Relaxed structures: Fm-3m Al(110) on Fddd Sc2Se3(001)

4 cells of Al(110) on 1 of Sc2Se3(001), with [1-11] along [110]; the film is strained by −3.4% and −3.6% in the plane and +3.9% along its normal. The learned potential PET-MAD placed the film on the substrate, for up to three pairs of terminations. DFT then relaxed up to 6 Å on each side of the interface, with the rest of the substrate held and the rest of the film rigid, and the same atoms of each slab alone.

The interface (36 Al, 16 Sc and 24 Se atoms), relaxed in r2SCAN+rVV10:
76
Lattice="6.6451 0 0 2.197 6.2713 0 0 0 48" pbc="T T F"
Se 2.344 1.654 6.618
Se 6.494 4.615 6.615
Sc 4.418 3.141 6.989
Sc 3.322 0.005 8.483
Sc 7.741 3.138 8.474
Se 5.552 1.521 8.623
Se 3.286 4.755 8.626
Se 2.226 1.606 10.433
Se 6.619 4.666 10.433
Sc 4.42 3.136 10.526
Se 5.53 1.603 12.405
Sc 1.099 3.136 12.382
Se 3.312 4.668 12.405
Sc 0 0 14.265
Se 2.2 1.583 14.292
Sc 4.421 3.136 14.319
Se 6.643 4.688 14.292
Se 5.566 1.554 16.178
Sc 1.099 3.136 16.202
Se 3.276 4.718 16.178
Sc 0 0 18.133
Se 2.178 1.582 18.156
Se 6.664 4.689 18.156
Sc 3.322 0 20.016
Se 5.544 1.552 20.043
Se 3.298 4.719 20.043
Sc 1.099 3.136 20.07
Se 2.213 1.532 21.929
Se 6.629 4.739 21.929
Sc 0 0 21.953
Sc 3.327 0.004 23.85
Se 5.53 1.553 23.863
Se 3.322 4.727 23.865
Sc 0.008 0.007 25.719
Sc 4.43 3.142 25.681
Se 2.233 1.568 25.797
Se 6.625 4.717 25.798
Se 5.543 1.594 27.629
Se 3.318 4.691 27.628
Sc 3.329 0.006 27.651
Al 0.037 0.031 29.623
Al 4.46 3.164 29.601
Al 2.204 1.657 29.892
Al 6.714 4.673 29.892
Al 4.474 0.823 31.22
Al 4.445 5.508 31.216
Al 6.632 2.353 31.255
Al 2.288 3.979 31.256
Al 0.04 0.03 32.748
Al 2.253 1.594 32.706
Al 6.669 4.739 32.706
Al 4.46 3.166 32.75
Al 4.468 0.814 34.203
Al 6.68 2.384 34.196
Al 2.241 3.949 34.198
Al 4.454 5.518 34.202
Al 0.04 0.03 35.697
Al 2.25 1.598 35.697
Al 4.461 3.166 35.697
Al 6.671 4.734 35.697
Al 4.467 0.814 37.17
Al 6.678 2.382 37.17
Al 2.243 3.95 37.17
Al 4.454 5.518 37.17
Al 0.039 0.029 38.612
Al 2.249 1.597 38.612
Al 4.46 3.165 38.612
Al 6.67 4.733 38.612
Al 4.465 0.81 40.097
Al 6.675 2.378 40.097
Al 2.241 3.946 40.097
Al 4.451 5.514 40.097
Al 0.036 0.027 41.518
Al 2.247 1.595 41.518
Al 4.457 3.162 41.518
Al 6.668 4.73 41.518

The slab of Fddd Sc2Se3(001) alone (16 Sc and 24 Se atoms), relaxed in r2SCAN+rVV10:
40
Lattice="6.6451 0 0 2.197 6.2713 0 0 0 34.56" pbc="T T F"
Se 2.344 1.654 6.733
Se 6.494 4.615 6.73
Sc 4.418 3.141 7.104
Sc 3.322 0.005 8.598
Sc 7.741 3.138 8.589
Se 5.552 1.521 8.738
Se 3.286 4.755 8.741
Se 2.226 1.606 10.548
Se 6.619 4.666 10.548
Sc 4.42 3.136 10.641
Se 5.53 1.603 12.52
Sc 1.099 3.136 12.497
Se 3.312 4.668 12.52
Sc 0 0 14.38
Se 2.2 1.583 14.407
Sc 4.421 3.136 14.434
Se 6.643 4.688 14.407
Se 5.566 1.554 16.294
Sc 1.099 3.136 16.317
Se 3.276 4.718 16.294
Sc 0 0 18.248
Se 2.178 1.582 18.271
Se 6.664 4.689 18.271
Sc 3.322 0 20.131
Se 5.544 1.552 20.158
Sc 1.099 3.136 20.185
Se 3.298 4.719 20.158
Se 2.213 1.532 22.044
Se 6.629 4.739 22.044
Sc 0 0 22.068
Sc 3.321 -0.001 23.921
Se 5.525 1.527 24.022
Se 3.314 4.743 24.023
Se 2.196 1.606 25.831
Se 6.642 4.664 25.832
Sc 6.642 0 25.974
Sc 4.418 3.137 25.962
Sc 3.32 0 27.482
Se 5.388 1.48 27.831
Se 3.45 4.79 27.831

The strained slab of Fm-3m Al(110) alone (36 Al atoms), relaxed in r2SCAN+rVV10:
36
Lattice="6.6451 0 0 2.197 6.2713 0 0 0 25.6" pbc="T T F"
Al 0.047 0.032 6.982
Al 2.257 1.599 6.983
Al 4.466 3.169 6.982
Al 6.677 4.738 6.982
Al 4.473 0.818 8.404
Al 6.684 2.385 8.403
Al 2.249 3.953 8.404
Al 4.46 5.521 8.405
Al 0.048 0.037 9.887
Al 2.258 1.605 9.888
Al 4.469 3.172 9.888
Al 6.68 4.74 9.888
Al 4.476 0.821 11.331
Al 6.686 2.389 11.331
Al 2.252 3.957 11.331
Al 4.463 5.525 11.331
Al 0.048 0.037 12.798
Al 2.259 1.605 12.798
Al 4.469 3.173 12.798
Al 6.68 4.741 12.798
Al 4.476 0.821 14.271
Al 6.686 2.389 14.271
Al 2.252 3.957 14.271
Al 4.462 5.525 14.271
Al 0.048 0.036 15.713
Al 2.258 1.604 15.713
Al 4.469 3.172 15.713
Al 6.679 4.74 15.713
Al 4.473 0.817 17.198
Al 6.684 2.385 17.198
Al 2.249 3.953 17.198
Al 4.46 5.521 17.198
Al 0.045 0.034 18.619
Al 2.255 1.601 18.619
Al 4.466 3.169 18.619
Al 6.676 4.737 18.619
